Relaxed structures: CaC6

In CaC6, one Ca atom in 8 was replaced by Zr or La. All runs used one cell of 56 atoms, in which the atoms and the lattice relaxed.

CaC6 (R-3m), relaxed in r2SCAN:
{"group": "R-3m", "cell": {"a": 4.328, "c": 13.395}, "sites": [["C", "18g", 0, 0.3332, 0.5], ["Ca", "3a", 0, 0, 0]]}

CaC6 (R-3m), relaxed in PBEsol:
{"group": "R-3m", "cell": {"a": 4.325, "c": 13.307}, "sites": [["C", "18g", 0, 0.3332, 0.5], ["Ca", "3a", 0, 0, 0]]}

CaC6 (R-3m), relaxed in r2SCAN+rVV10:
{"group": "R-3m", "cell": {"a": 4.325, "c": 13.333}, "sites": [["C", "18g", 0, 0.3332, 0.5], ["Ca", "3a", 0, 0, 0]]}

CaC6 (R-3m), relaxed in HSE06:
{"group": "R-3m", "cell": {"a": 4.314, "c": 13.477}, "sites": [["C", "18g", 0, 0.3332, 0.5], ["Ca", "3a", 0, 0, 0]]}

CaC6 (R-3m), relaxed in HISS:
{"group": "R-3m", "cell": {"a": 4.295, "c": 13.435}, "sites": [["C", "18g", 0, 0.3333, 0.5], ["Ca", "3a", 0, 0, 0]]}

Zr substituting for Ca in CaC6 (R-3m), 1 in 8, relaxed in r2SCAN:
{"group": "R-3m", "cell": {"a": 8.654, "c": 26.454}, "sites": [["C", "36i", 0.0001, 0.3339, 0.0833], ["C", "36i", 0.0001, 0.167, 0.0795], ["C", "36i", 0.0002, 0.1668, 0.5834], ["C", "36i", 0.0003, 0.1668, 0.7503], ["Ca", "3b", 0, 0, 0.5], ["Ca", "9d", 0, 0.5, 0.5], ["Ca", "9e", 0, 0.5, 0], ["Zr", "3a", 0, 0, 0]]}

Zr substituting for Ca in CaC6 (R-3m), 1 in 8, relaxed in PBEsol:
{"group": "R-3m", "cell": {"a": 8.65, "c": 26.228}, "sites": [["C", "36i", 0, 0.3339, 0.0831], ["C", "36i", 0.0001, 0.167, 0.0791], ["C", "36i", 0.0002, 0.1668, 0.5834], ["C", "36i", 0.0003, 0.1668, 0.7502], ["Ca", "3b", 0, 0, 0.5], ["Ca", "9d", 0, 0.5, 0.5], ["Ca", "9e", 0, 0.5, 0], ["Zr", "3a", 0, 0, 0]]}

Zr substituting for Ca in CaC6 (R-3m), 1 in 8, relaxed in r2SCAN+rVV10:
{"group": "R-3m", "cell": {"a": 8.649, "c": 26.33}, "sites": [["C", "36i", 0.0001, 0.3339, 0.0833], ["C", "36i", 0.0001, 0.167, 0.0796], ["C", "36i", 0.0002, 0.1668, 0.5834], ["C", "36i", 0.0003, 0.1668, 0.7503], ["Ca", "3b", 0, 0, 0.5], ["Ca", "9d", 0, 0.5, 0.5], ["Ca", "9e", 0, 0.5, 0], ["Zr", "3a", 0, 0, 0]]}

Zr substituting for Ca in CaC6 (R-3m), 1 in 8, relaxed in HSE06:
{"group": "R-3m", "cell": {"a": 8.628, "c": 26.506}, "sites": [["C", "36i", 0, 0.3339, 0.0832], ["C", "36i", 0.0001, 0.167, 0.0791], ["C", "36i", 0.0002, 0.1668, 0.5834], ["C", "36i", 0.0004, 0.1669, 0.7503], ["Ca", "3b", 0, 0, 0.5], ["Ca", "9d", 0, 0.5, 0.5], ["Ca", "9e", 0, 0.5, 0], ["Zr", "3a", 0, 0, 0]]}

Zr substituting for Ca in CaC6 (R-3m), 1 in 8, relaxed in HISS:
{"group": "R-3m", "cell": {"a": 8.589, "c": 26.45}, "sites": [["C", "36i", 0, 0.3339, 0.0833], ["C", "36i", 0.0001, 0.1669, 0.0792], ["C", "36i", 0.0002, 0.1668, 0.5834], ["C", "36i", 0.0004, 0.1669, 0.7504], ["Ca", "3b", 0, 0, 0.5], ["Ca", "9d", 0, 0.5, 0.5], ["Ca", "9e", 0, 0.5, 0], ["Zr", "3a", 0, 0, 0]]}

La substituting for Ca in CaC6 (R-3m), 1 in 8, relaxed in r2SCAN:
{"group": "R-3m", "cell": {"a": 8.654, "c": 27.146}, "sites": [["C", "36i", 0, 0.3336, 0.0839], ["C", "36i", 0.0001, 0.1668, 0.0859], ["C", "36i", 0.0001, 0.1667, 0.7505], ["C", "36i", 0.0001, 0.1668, 0.5829], ["Ca", "3b", 0, 0, 0.5], ["Ca", "9d", 0, 0.5, 0.5], ["Ca", "9e", 0, 0.5, 0], ["La", "3a", 0, 0, 0]]}

La substituting for Ca in CaC6 (R-3m), 1 in 8, relaxed in PBEsol:
{"group": "R-3m", "cell": {"a": 8.649, "c": 26.93}, "sites": [["C", "36i", 0, 0.3335, 0.0838], ["C", "36i", 0.0001, 0.1668, 0.0858], ["C", "36i", 0.0001, 0.1667, 0.7504], ["C", "36i", 0.0001, 0.1668, 0.583], ["Ca", "3b", 0, 0, 0.5], ["Ca", "9d", 0, 0.5, 0.5], ["Ca", "9e", 0, 0.5, 0], ["La", "3a", 0, 0, 0]]}

La substituting for Ca in CaC6 (R-3m), 1 in 8, relaxed in r2SCAN+rVV10:
{"group": "R-3m", "cell": {"a": 8.647, "c": 27.013}, "sites": [["C", "36i", 0, 0.3335, 0.0839], ["C", "36i", 0.0001, 0.1668, 0.086], ["C", "36i", 0.0001, 0.1667, 0.7505], ["C", "36i", 0.0001, 0.1668, 0.583], ["Ca", "3b", 0, 0, 0.5], ["Ca", "9d", 0, 0.5, 0.5], ["Ca", "9e", 0, 0.5, 0], ["La", "3a", 0, 0, 0]]}

La substituting for Ca in CaC6 (R-3m), 1 in 8, relaxed in HSE06:
{"group": "R-3m", "cell": {"a": 8.627, "c": 27.239}, "sites": [["C", "36i", 0, 0.3336, 0.084], ["C", "36i", 0.0001, 0.1669, 0.0856], ["C", "36i", 0.0001, 0.1667, 0.7507], ["C", "36i", 0.0001, 0.1668, 0.5828], ["Ca", "3b", 0, 0, 0.5], ["Ca", "9d", 0, 0.5, 0.5], ["Ca", "9e", 0, 0.5, 0], ["La", "3a", 0, 0, 0]]}

La substituting for Ca in CaC6 (R-3m), 1 in 8, relaxed in HISS:
{"group": "R-3m", "cell": {"a": 8.589, "c": 27.186}, "sites": [["C", "36i", 0, 0.3336, 0.0841], ["C", "36i", 0.0001, 0.1668, 0.0857], ["C", "36i", 0.0001, 0.1668, 0.5828], ["C", "36i", 0.0001, 0.1668, 0.7507], ["Ca", "3b", 0, 0, 0.5], ["Ca", "9d", 0, 0.5, 0.5], ["Ca", "9e", 0, 0.5, 0], ["La", "3a", 0, 0, 0]]}
